Relaxed structures from a DFT study of Mo(N(CH3)2)4(NH) adsorbed on Mo/N-terminated β-Mo2N(001)

They can include metastable forms and reference structures, such as a clean host or a free molecule. Learned potentials proposed many of the starting structures, and made any amorphous part.

A slab (C8H25Mo109N59), relaxed in rev-vdW-DF2 with the first 108 atoms held:
201
Lattice="12.7318 0 0 0 12.7318 0 0 0 30" pbc="T T F"
Mo 2.132 0 6
Mo 6.376 0 6
Mo 10.62 0 6
Mo 2.132 4.244 6
Mo 6.376 4.244 6
Mo 10.62 4.244 6
Mo 2.132 8.488 6
Mo 6.376 8.488 6
Mo 10.62 8.488 6
N 0.01 0 6.094
N 4.254 0 6.094
N 8.498 0 6.094
N 0.01 4.244 6.094
N 4.254 4.244 6.094
N 8.498 4.244 6.094
N 0.01 8.488 6.094
N 4.254 8.488 6.094
N 8.498 8.488 6.094
Mo 0.01 2.122 6.189
Mo 4.254 2.122 6.189
Mo 8.498 2.122 6.189
Mo 0.01 6.366 6.189
Mo 4.254 6.366 6.189
Mo 8.498 6.366 6.189
Mo 0.01 10.61 6.189
Mo 4.254 10.61 6.189
Mo 8.498 10.61 6.189
Mo 2.132 2.122 7.997
Mo 6.376 2.122 7.997
Mo 10.62 2.122 7.997
Mo 2.132 6.366 7.997
Mo 6.376 6.366 7.997
Mo 10.62 6.366 7.997
Mo 2.132 10.61 7.997
Mo 6.376 10.61 7.997
Mo 10.62 10.61 7.997
N 2.132 0 8.091
N 6.376 0 8.091
N 10.62 0 8.091
N 2.132 4.244 8.091
N 6.376 4.244 8.091
N 10.62 4.244 8.091
N 2.132 8.488 8.091
N 6.376 8.488 8.091
N 10.62 8.488 8.091
Mo 0.01 0 8.185
Mo 4.254 0 8.185
Mo 8.498 0 8.185
Mo 0.01 4.244 8.185
Mo 4.254 4.244 8.185
Mo 8.498 4.244 8.185
Mo 0.01 8.488 8.185
Mo 4.254 8.488 8.185
Mo 8.498 8.488 8.185
Mo 0.01 2.122 9.993
Mo 4.254 2.122 9.993
Mo 8.498 2.122 9.993
Mo 0.01 6.366 9.993
Mo 4.254 6.366 9.993
Mo 8.498 6.366 9.993
Mo 0.01 10.61 9.993
Mo 4.254 10.61 9.993
Mo 8.498 10.61 9.993
N 2.132 2.122 10.088
N 6.376 2.122 10.088
N 10.62 2.122 10.088
N 2.132 6.366 10.088
N 6.376 6.366 10.088
N 10.62 6.366 10.088
N 2.132 10.61 10.088
N 6.376 10.61 10.088
N 10.62 10.61 10.088
Mo 2.132 0 10.182
Mo 6.376 0 10.182
Mo 10.62 0 10.182
Mo 2.132 4.244 10.182
Mo 6.376 4.244 10.182
Mo 10.62 4.244 10.182
Mo 2.132 8.488 10.182
Mo 6.376 8.488 10.182
Mo 10.62 8.488 10.182
Mo 0.01 0 11.99
Mo 4.254 0 11.99
Mo 8.498 0 11.99
Mo 0.01 4.244 11.99
Mo 4.254 4.244 11.99
Mo 8.498 4.244 11.99
Mo 0.01 8.488 11.99
Mo 4.254 8.488 11.99
Mo 8.498 8.488 11.99
N 0.01 2.122 12.084
N 4.254 2.122 12.084
N 8.498 2.122 12.084
N 0.01 6.366 12.084
N 4.254 6.366 12.084
N 8.498 6.366 12.084
N 0.01 10.61 12.084
N 4.254 10.61 12.084
N 8.498 10.61 12.084
Mo 2.132 2.122 12.178
Mo 6.376 2.122 12.178
Mo 10.62 2.122 12.178
Mo 2.132 6.366 12.178
Mo 6.376 6.366 12.178
Mo 10.62 6.366 12.178
Mo 2.132 10.61 12.178
Mo 6.376 10.61 12.178
Mo 10.62 10.61 12.178
N 0.011 4.244 14.044
N 0.008 8.488 14.029
N 4.251 8.495 14.036
N 0.01 12.729 14.037
N 8.502 12.729 14.044
Mo 10.638 0.022 14.071
N 4.253 4.244 14.061
Mo 6.374 4.244 14.143
N 8.501 4.247 14.057
Mo 10.618 4.249 14.147
Mo 2.104 8.497 14.093
N 8.502 8.494 14.054
Mo 10.647 8.465 14.128
N 4.248 12.725 14.058
Mo 2.1 0.007 14.156
Mo 2.137 4.236 14.151
Mo 6.363 8.5 14.158
Mo 6.383 12.718 14.153
Mo 0.012 2.129 14.259
Mo 4.238 2.121 14.261
Mo 8.519 2.126 14.255
Mo 4.24 6.373 14.26
Mo 8.519 6.367 14.259
Mo 12.729 6.363 14.261
Mo 4.295 10.613 14.253
Mo 8.447 10.609 14.253
Mo 12.726 10.608 14.252
Mo 2.15 6.358 15.948
Mo 8.445 0.021 16.038
Mo 2.158 2.132 15.969
Mo 6.384 2.134 15.958
Mo 10.616 2.113 15.959
Mo 0.008 4.255 16.028
Mo 6.388 6.354 15.964
Mo 10.605 6.356 15.971
Mo 8.46 8.473 16.047
Mo 6.406 10.615 15.963
Mo 4.302 0.035 16.055
Mo 8.491 4.247 16.053
Mo 4.252 4.257 16.057
Mo 4.291 8.479 16.053
Mo 12.697 8.548 16.144
Mo 2.134 10.599 16.109
Mo 10.684 10.623 16.14
Mo 0.063 12.68 16.138
N 10.606 0.029 16.152
N 2.134 8.438 16.169
N 10.568 8.444 16.241
N 2.196 0.043 16.265
N 2.129 4.245 16.321
N 6.373 4.242 16.303
N 10.618 4.243 16.312
N 6.379 8.487 16.336
N 6.38 0.003 16.35
H 3.484 8.452 18.067
N 10.944 10.646 18.136
N 12.632 0.351 18.244
H 11.069 1.814 18.186
N 2.572 10.436 18.236
Mo 0.105 10.613 18.203
H 1.849 1.286 18.307
N 12.651 8.401 18.312
H 4.62 9.87 18.263
H 10.531 0.123 18.522
H 1.954 7.803 18.492
C 3.623 9.456 18.538
H 4.002 12.018 18.459
H 0.466 2.361 18.612
H 0.764 6.488 18.634
H 10.533 8.44 18.584
C 11.338 0.837 18.705
C 0.854 1.335 18.784
H 11.294 6.835 18.776
C 0.973 7.549 18.886
H 10.224 10.533 18.863
C 3.046 11.638 18.918
H 2.308 12.429 18.885
C 11.418 7.926 18.963
H 3.682 9.216 19.62
H 11.362 1.106 19.777
H 1.001 1.21 19.875
H 1 7.627 19.988
H 3.284 11.428 19.978
H 11.483 8.072 20.058
N 0.2 10.732 20.24
H 1.939 9.579 20.544
H 11.089 11.755 20.452
C 1.145 10.069 21.112
C 11.915 11.365 21.054
H 12.335 12.209 21.643
H 0.649 9.301 21.744
H 11.493 10.649 21.791
H 1.612 10.793 21.814

A slab (C8H25Mo109N59), relaxed in rev-vdW-DF2 with the first 108 atoms held:
201
Lattice="12.7318 0 0 0 12.7318 0 0 0 30" pbc="T T F"
Mo 2.132 0 6
Mo 6.376 0 6
Mo 10.62 0 6
Mo 2.132 4.244 6
Mo 6.376 4.244 6
Mo 10.62 4.244 6
Mo 2.132 8.488 6
Mo 6.376 8.488 6
Mo 10.62 8.488 6
N 0.01 0 6.094
N 4.254 0 6.094
N 8.498 0 6.094
N 0.01 4.244 6.094
N 4.254 4.244 6.094
N 8.498 4.244 6.094
N 0.01 8.488 6.094
N 4.254 8.488 6.094
N 8.498 8.488 6.094
Mo 0.01 2.122 6.189
Mo 4.254 2.122 6.189
Mo 8.498 2.122 6.189
Mo 0.01 6.366 6.189
Mo 4.254 6.366 6.189
Mo 8.498 6.366 6.189
Mo 0.01 10.61 6.189
Mo 4.254 10.61 6.189
Mo 8.498 10.61 6.189
Mo 2.132 2.122 7.997
Mo 6.376 2.122 7.997
Mo 10.62 2.122 7.997
Mo 2.132 6.366 7.997
Mo 6.376 6.366 7.997
Mo 10.62 6.366 7.997
Mo 2.132 10.61 7.997
Mo 6.376 10.61 7.997
Mo 10.62 10.61 7.997
N 2.132 0 8.091
N 6.376 0 8.091
N 10.62 0 8.091
N 2.132 4.244 8.091
N 6.376 4.244 8.091
N 10.62 4.244 8.091
N 2.132 8.488 8.091
N 6.376 8.488 8.091
N 10.62 8.488 8.091
Mo 0.01 0 8.185
Mo 4.254 0 8.185
Mo 8.498 0 8.185
Mo 0.01 4.244 8.185
Mo 4.254 4.244 8.185
Mo 8.498 4.244 8.185
Mo 0.01 8.488 8.185
Mo 4.254 8.488 8.185
Mo 8.498 8.488 8.185
Mo 0.01 2.122 9.993
Mo 4.254 2.122 9.993
Mo 8.498 2.122 9.993
Mo 0.01 6.366 9.993
Mo 4.254 6.366 9.993
Mo 8.498 6.366 9.993
Mo 0.01 10.61 9.993
Mo 4.254 10.61 9.993
Mo 8.498 10.61 9.993
N 2.132 2.122 10.088
N 6.376 2.122 10.088
N 10.62 2.122 10.088
N 2.132 6.366 10.088
N 6.376 6.366 10.088
N 10.62 6.366 10.088
N 2.132 10.61 10.088
N 6.376 10.61 10.088
N 10.62 10.61 10.088
Mo 2.132 0 10.182
Mo 6.376 0 10.182
Mo 10.62 0 10.182
Mo 2.132 4.244 10.182
Mo 6.376 4.244 10.182
Mo 10.62 4.244 10.182
Mo 2.132 8.488 10.182
Mo 6.376 8.488 10.182
Mo 10.62 8.488 10.182
Mo 0.01 0 11.99
Mo 4.254 0 11.99
Mo 8.498 0 11.99
Mo 0.01 4.244 11.99
Mo 4.254 4.244 11.99
Mo 8.498 4.244 11.99
Mo 0.01 8.488 11.99
Mo 4.254 8.488 11.99
Mo 8.498 8.488 11.99
N 0.01 2.122 12.084
N 4.254 2.122 12.084
N 8.498 2.122 12.084
N 0.01 6.366 12.084
N 4.254 6.366 12.084
N 8.498 6.366 12.084
N 0.01 10.61 12.084
N 4.254 10.61 12.084
N 8.498 10.61 12.084
Mo 2.132 2.122 12.178
Mo 6.376 2.122 12.178
Mo 10.62 2.122 12.178
Mo 2.132 6.366 12.178
Mo 6.376 6.366 12.178
Mo 10.62 6.366 12.178
Mo 2.132 10.61 12.178
Mo 6.376 10.61 12.178
Mo 10.62 10.61 12.178
Mo 6.374 4.222 13.939
N 4.249 0.006 14.028
N 8.495 0.011 14.049
N 8.482 4.25 14.023
N 12.729 4.256 14.045
N 4.26 8.471 14.044
N 8.502 8.475 14.047
N 0.007 0.002 14.065
Mo 6.374 0 14.1
N 4.274 4.248 14.074
Mo 2.137 4.257 14.055
N 0.013 8.491 14.063
Mo 6.378 8.475 14.115
Mo 2.15 12.727 14.148
Mo 0.013 2.122 14.249
Mo 10.592 4.258 14.169
Mo 2.138 8.463 14.157
Mo 10.619 8.465 14.157
Mo 0.016 10.623 14.25
Mo 10.614 12.73 14.155
Mo 4.271 2.155 14.289
Mo 8.506 2.151 14.278
Mo 0.004 6.382 14.253
Mo 4.207 6.352 14.281
Mo 8.559 6.359 14.267
Mo 4.281 10.621 14.259
Mo 8.475 10.614 14.252
Mo 2.069 2.12 15.929
Mo 6.335 2.095 16.039
Mo 10.646 2.1 15.956
Mo 12.727 4.236 16.031
Mo 2.112 6.374 15.959
Mo 10.628 6.394 15.978
Mo 4.271 8.568 16.032
Mo 8.49 8.558 16.037
Mo 2.118 10.612 15.965
Mo 6.382 10.615 15.966
Mo 10.624 10.607 15.961
Mo 8.553 12.726 16.04
Mo 0.014 0.003 16.063
Mo 4.264 0.014 16.05
N 6.434 4.208 16.05
Mo 8.613 4.295 16.135
Mo 0.018 8.561 16.057
N 2.104 4.228 16.167
Mo 4.226 4.283 16.235
Mo 6.343 6.343 16.197
N 6.416 12.691 16.207
N 10.685 4.237 16.322
N 2.145 8.499 16.314
N 6.381 8.529 16.265
N 10.619 8.5 16.324
N 2.144 12.726 16.299
N 10.645 12.726 16.336
H 3.919 1.62 17.943
H 3.917 6.811 18.007
H 4.928 0.083 18.117
N 6.003 1.947 18.188
Mo 6.087 4.497 18.202
N 8.541 4.614 18.246
H 10.162 6.016 18.222
H 2.243 6.063 18.167
N 6.19 6.432 18.155
H 8.499 6.747 18.245
N 3.895 4.711 18.333
C 4.795 1.171 18.438
H 8.042 1.434 18.446
C 3.325 6.043 18.518
H 9.274 2.643 18.585
C 9.104 5.913 18.618
H 2.036 3.762 18.718
H 6.07 7.218 18.808
H 6.907 0.165 18.935
C 7.074 1.259 18.931
C 9.277 3.629 19.061
H 10.337 3.93 19.149
H 3.459 2.83 19.245
C 3.051 3.833 19.158
H 4.562 1.041 19.514
H 3.244 6.318 19.589
H 9.227 6.015 19.713
H 7.143 1.601 19.979
H 8.844 3.543 20.074
H 2.947 4.244 20.178
N 6.252 4.426 20.236
H 7.274 6.269 20.426
H 5.181 2.635 20.564
C 6.788 5.506 21.041
C 5.583 3.49 21.115
H 5.986 6.003 21.631
H 4.743 3.964 21.669
H 7.528 5.132 21.778
H 6.284 3.105 21.884

A slab (C8H25Mo109N59), relaxed in rev-vdW-DF2 with the first 108 atoms held:
201
Lattice="12.7318 0 0 0 12.7318 0 0 0 30" pbc="T T F"
Mo 2.132 0 6
Mo 6.376 0 6
Mo 10.62 0 6
Mo 2.132 4.244 6
Mo 6.376 4.244 6
Mo 10.62 4.244 6
Mo 2.132 8.488 6
Mo 6.376 8.488 6
Mo 10.62 8.488 6
N 0.01 0 6.094
N 4.254 0 6.094
N 8.498 0 6.094
N 0.01 4.244 6.094
N 4.254 4.244 6.094
N 8.498 4.244 6.094
N 0.01 8.488 6.094
N 4.254 8.488 6.094
N 8.498 8.488 6.094
Mo 0.01 2.122 6.189
Mo 4.254 2.122 6.189
Mo 8.498 2.122 6.189
Mo 0.01 6.366 6.189
Mo 4.254 6.366 6.189
Mo 8.498 6.366 6.189
Mo 0.01 10.61 6.189
Mo 4.254 10.61 6.189
Mo 8.498 10.61 6.189
Mo 2.132 2.122 7.997
Mo 6.376 2.122 7.997
Mo 10.62 2.122 7.997
Mo 2.132 6.366 7.997
Mo 6.376 6.366 7.997
Mo 10.62 6.366 7.997
Mo 2.132 10.61 7.997
Mo 6.376 10.61 7.997
Mo 10.62 10.61 7.997
N 2.132 0 8.091
N 6.376 0 8.091
N 10.62 0 8.091
N 2.132 4.244 8.091
N 6.376 4.244 8.091
N 10.62 4.244 8.091
N 2.132 8.488 8.091
N 6.376 8.488 8.091
N 10.62 8.488 8.091
Mo 0.01 0 8.185
Mo 4.254 0 8.185
Mo 8.498 0 8.185
Mo 0.01 4.244 8.185
Mo 4.254 4.244 8.185
Mo 8.498 4.244 8.185
Mo 0.01 8.488 8.185
Mo 4.254 8.488 8.185
Mo 8.498 8.488 8.185
Mo 0.01 2.122 9.993
Mo 4.254 2.122 9.993
Mo 8.498 2.122 9.993
Mo 0.01 6.366 9.993
Mo 4.254 6.366 9.993
Mo 8.498 6.366 9.993
Mo 0.01 10.61 9.993
Mo 4.254 10.61 9.993
Mo 8.498 10.61 9.993
N 2.132 2.122 10.088
N 6.376 2.122 10.088
N 10.62 2.122 10.088
N 2.132 6.366 10.088
N 6.376 6.366 10.088
N 10.62 6.366 10.088
N 2.132 10.61 10.088
N 6.376 10.61 10.088
N 10.62 10.61 10.088
Mo 2.132 0 10.182
Mo 6.376 0 10.182
Mo 10.62 0 10.182
Mo 2.132 4.244 10.182
Mo 6.376 4.244 10.182
Mo 10.62 4.244 10.182
Mo 2.132 8.488 10.182
Mo 6.376 8.488 10.182
Mo 10.62 8.488 10.182
Mo 0.01 0 11.99
Mo 4.254 0 11.99
Mo 8.498 0 11.99
Mo 0.01 4.244 11.99
Mo 4.254 4.244 11.99
Mo 8.498 4.244 11.99
Mo 0.01 8.488 11.99
Mo 4.254 8.488 11.99
Mo 8.498 8.488 11.99
N 0.01 2.122 12.084
N 4.254 2.122 12.084
N 8.498 2.122 12.084
N 0.01 6.366 12.084
N 4.254 6.366 12.084
N 8.498 6.366 12.084
N 0.01 10.61 12.084
N 4.254 10.61 12.084
N 8.498 10.61 12.084
Mo 2.132 2.122 12.178
Mo 6.376 2.122 12.178
Mo 10.62 2.122 12.178
Mo 2.132 6.366 12.178
Mo 6.376 6.366 12.178
Mo 10.62 6.366 12.178
Mo 2.132 10.61 12.178
Mo 6.376 10.61 12.178
Mo 10.62 10.61 12.178
N 0.008 0.005 14.042
N 4.255 0.007 14.04
N 0.021 4.248 14.047
Mo 2.135 4.25 13.951
Mo 6.385 4.239 14.003
N 8.515 4.245 14.045
N 0.01 8.488 14.048
N 4.256 8.479 14.042
N 4.243 4.245 14.12
Mo 2.131 8.503 14.113
N 8.495 8.488 14.065
Mo 2.132 12.717 14.091
N 8.497 12.73 14.065
Mo 6.367 0.006 14.157
Mo 10.628 -0.001 14.155
Mo 8.5 2.116 14.249
Mo 10.651 4.249 14.179
Mo 8.52 6.371 14.25
Mo 6.371 8.479 14.163
Mo 10.624 8.481 14.151
Mo 12.724 2.134 14.263
Mo 4.261 2.156 14.277
Mo 4.25 6.336 14.279
Mo 12.715 6.357 14.269
Mo 0.017 10.615 14.259
Mo 4.24 10.612 14.256
Mo 8.494 10.611 14.253
Mo 6.407 2.126 15.939
Mo 6.376 6.35 15.931
Mo 2.151 2.107 15.988
Mo 10.58 2.105 15.954
N 2.082 4.244 16.039
Mo 8.539 4.234 16.034
Mo 2.135 6.389 16.013
Mo 10.581 6.382 15.96
Mo 4.257 8.519 16.031
Mo 12.723 8.526 16.042
Mo 2.127 10.614 15.954
Mo 6.378 10.607 15.963
Mo 10.6 10.61 15.967
Mo 4.276 12.724 16.034
Mo 12.724 12.718 16.045
N 6.398 4.225 16.093
Mo 8.503 8.517 16.06
Mo 8.493 12.716 16.062
Mo 12.628 4.232 16.165
N 2.124 8.53 16.232
N 2.133 12.7 16.192
Mo 4.243 4.248 16.315
N 6.379 8.493 16.314
N 10.617 8.489 16.326
N 6.381 12.726 16.321
N 10.613 12.73 16.323
N 10.567 4.242 16.378
H 5.421 6.46 17.886
N 0.413 4.238 18.061
H 4.134 1.249 18.18
N 2.136 1.976 18.172
Mo 2.434 4.293 18.23
N 2.087 6.497 18.216
H 4.025 7.37 18.226
H 0.695 0.401 18.315
H 6.741 5.292 18.339
H 0.028 2.085 18.435
H 6.212 2.888 18.444
N 4.772 4.479 18.38
H 12.697 6.379 18.4
C 5.698 5.608 18.547
H 2.873 0.013 18.559
H 0.655 8.032 18.57
C 3.169 1.072 18.695
C 0.874 1.446 18.702
C 0.81 6.948 18.795
C 3.089 7.398 18.803
H 2.725 8.441 18.8
H 12.509 4.338 18.861
C 5.432 3.371 19.088
H 4.718 2.615 19.408
H 5.706 6.033 19.571
H 3.329 1.225 19.781
H 0.916 1.323 19.801
H 3.325 7.121 19.846
H 0.826 6.858 19.9
H 5.961 3.729 19.989
N 2.454 4.252 20.254
H 0.495 3.437 20.424
H 4.32 5.159 20.655
C 1.309 3.821 21.045
C 3.471 4.718 21.178
H 1.6 3.015 21.749
H 0.914 4.651 21.666
H 3.843 3.893 21.822
H 3.056 5.484 21.866

A slab (C8H25Mo109N59), relaxed in rev-vdW-DF2 with the first 108 atoms held:
201
Lattice="12.7318 0 0 0 12.7318 0 0 0 30" pbc="T T F"
Mo 2.132 0 6
Mo 6.376 0 6
Mo 10.62 0 6
Mo 2.132 4.244 6
Mo 6.376 4.244 6
Mo 10.62 4.244 6
Mo 2.132 8.488 6
Mo 6.376 8.488 6
Mo 10.62 8.488 6
N 0.01 0 6.094
N 4.254 0 6.094
N 8.498 0 6.094
N 0.01 4.244 6.094
N 4.254 4.244 6.094
N 8.498 4.244 6.094
N 0.01 8.488 6.094
N 4.254 8.488 6.094
N 8.498 8.488 6.094
Mo 0.01 2.122 6.189
Mo 4.254 2.122 6.189
Mo 8.498 2.122 6.189
Mo 0.01 6.366 6.189
Mo 4.254 6.366 6.189
Mo 8.498 6.366 6.189
Mo 0.01 10.61 6.189
Mo 4.254 10.61 6.189
Mo 8.498 10.61 6.189
Mo 2.132 2.122 7.997
Mo 6.376 2.122 7.997
Mo 10.62 2.122 7.997
Mo 2.132 6.366 7.997
Mo 6.376 6.366 7.997
Mo 10.62 6.366 7.997
Mo 2.132 10.61 7.997
Mo 6.376 10.61 7.997
Mo 10.62 10.61 7.997
N 2.132 0 8.091
N 6.376 0 8.091
N 10.62 0 8.091
N 2.132 4.244 8.091
N 6.376 4.244 8.091
N 10.62 4.244 8.091
N 2.132 8.488 8.091
N 6.376 8.488 8.091
N 10.62 8.488 8.091
Mo 0.01 0 8.185
Mo 4.254 0 8.185
Mo 8.498 0 8.185
Mo 0.01 4.244 8.185
Mo 4.254 4.244 8.185
Mo 8.498 4.244 8.185
Mo 0.01 8.488 8.185
Mo 4.254 8.488 8.185
Mo 8.498 8.488 8.185
Mo 0.01 2.122 9.993
Mo 4.254 2.122 9.993
Mo 8.498 2.122 9.993
Mo 0.01 6.366 9.993
Mo 4.254 6.366 9.993
Mo 8.498 6.366 9.993
Mo 0.01 10.61 9.993
Mo 4.254 10.61 9.993
Mo 8.498 10.61 9.993
N 2.132 2.122 10.088
N 6.376 2.122 10.088
N 10.62 2.122 10.088
N 2.132 6.366 10.088
N 6.376 6.366 10.088
N 10.62 6.366 10.088
N 2.132 10.61 10.088
N 6.376 10.61 10.088
N 10.62 10.61 10.088
Mo 2.132 0 10.182
Mo 6.376 0 10.182
Mo 10.62 0 10.182
Mo 2.132 4.244 10.182
Mo 6.376 4.244 10.182
Mo 10.62 4.244 10.182
Mo 2.132 8.488 10.182
Mo 6.376 8.488 10.182
Mo 10.62 8.488 10.182
Mo 0.01 0 11.99
Mo 4.254 0 11.99
Mo 8.498 0 11.99
Mo 0.01 4.244 11.99
Mo 4.254 4.244 11.99
Mo 8.498 4.244 11.99
Mo 0.01 8.488 11.99
Mo 4.254 8.488 11.99
Mo 8.498 8.488 11.99
N 0.01 2.122 12.084
N 4.254 2.122 12.084
N 8.498 2.122 12.084
N 0.01 6.366 12.084
N 4.254 6.366 12.084
N 8.498 6.366 12.084
N 0.01 10.61 12.084
N 4.254 10.61 12.084
N 8.498 10.61 12.084
Mo 2.132 2.122 12.178
Mo 6.376 2.122 12.178
Mo 10.62 2.122 12.178
Mo 2.132 6.366 12.178
Mo 6.376 6.366 12.178
Mo 10.62 6.366 12.178
Mo 2.132 10.61 12.178
Mo 6.376 10.61 12.178
Mo 10.62 10.61 12.178
Mo 6.373 12.725 13.932
N 12.723 0.001 14.048
N 4.256 4.253 14.044
Mo 6.379 8.445 14.046
N 4.255 8.496 14.028
N 8.498 8.496 14.033
Mo 2.132 12.728 14.037
N 8.483 12.715 14.035
Mo 2.13 4.246 14.143
N 8.501 4.238 14.052
Mo 10.619 4.243 14.144
N 0.009 4.252 14.058
Mo 6.382 4.264 14.136
N 0.008 8.495 14.068
Mo 0.012 2.138 14.249
Mo 4.254 2.108 14.248
Mo 2.139 8.5 14.162
Mo 10.599 8.5 14.162
N 4.27 12.73 14.158
Mo 10.591 12.717 14.179
Mo 8.545 2.099 14.26
Mo 0.009 6.373 14.256
Mo 4.269 6.363 14.251
Mo 8.479 6.367 14.264
Mo 4.211 10.619 14.268
Mo 8.545 10.628 14.282
Mo 12.727 10.613 14.256
Mo 2.115 2.129 15.95
Mo 6.281 2.111 15.931
Mo 2.151 10.66 15.941
Mo 12.727 0.04 16.036
Mo 10.647 2.153 15.957
Mo 4.252 4.276 16.03
Mo 8.492 4.262 16.039
Mo 6.37 6.33 15.969
Mo 2.121 6.362 15.962
Mo 10.637 6.359 15.969
Mo 4.237 8.461 16.021
Mo 10.667 10.601 15.969
N 6.433 12.678 16.015
N 2.143 0.049 16.133
Mo 8.622 0.035 16.145
Mo 0.024 4.271 16.057
Mo 0.023 8.464 16.06
Mo 8.519 8.478 16.053
N 6.372 8.395 16.151
Mo 6.353 10.554 16.229
N 6.375 4.226 16.313
N 10.62 4.248 16.313
N 2.143 4.251 16.307
N 2.132 8.491 16.309
N 10.636 8.484 16.325
N 10.695 0.011 16.358
Mo 4.327 0.122 16.366
N 5.463 1.492 17.699
H 3.498 10.162 17.832
H 8.654 9.896 17.998
H 1.975 11.218 17.997
H 7.769 8.307 18.233
Mo 6.198 12.294 18.161
N 8.35 0.31 18.255
H 4.991 2.162 18.313
H 7.686 2.345 18.31
H 5.153 8.456 18.401
N 6.574 10.081 18.367
C 3.028 10.993 18.384
N 3.868 12.173 18.363
H 9.434 2.106 18.617
C 7.85 9.387 18.555
H 9.5 11.29 18.685
C 8.42 1.686 18.79
H 2.178 0.58 18.964
C 5.566 9.263 19.059
C 9.283 12.278 19.103
H 10.246 0.083 19.174
C 3.217 0.377 19.296
H 3.74 1.332 19.364
H 4.75 9.874 19.442
H 2.804 10.631 19.407
H 8.169 9.322 19.614
H 8.241 1.682 19.879
H 6.008 8.729 19.919
H 8.869 12.158 20.12
H 5.79 1.809 20.212
N 6.25 12.468 20.22
H 3.171 12.671 20.31
H 6.912 10.542 20.786
C 5.924 0.972 20.908
C 6.454 11.438 21.215
H 5.002 0.881 21.524
H 6.732 1.258 21.614
H 5.501 11.132 21.707
H 7.118 11.795 22.03
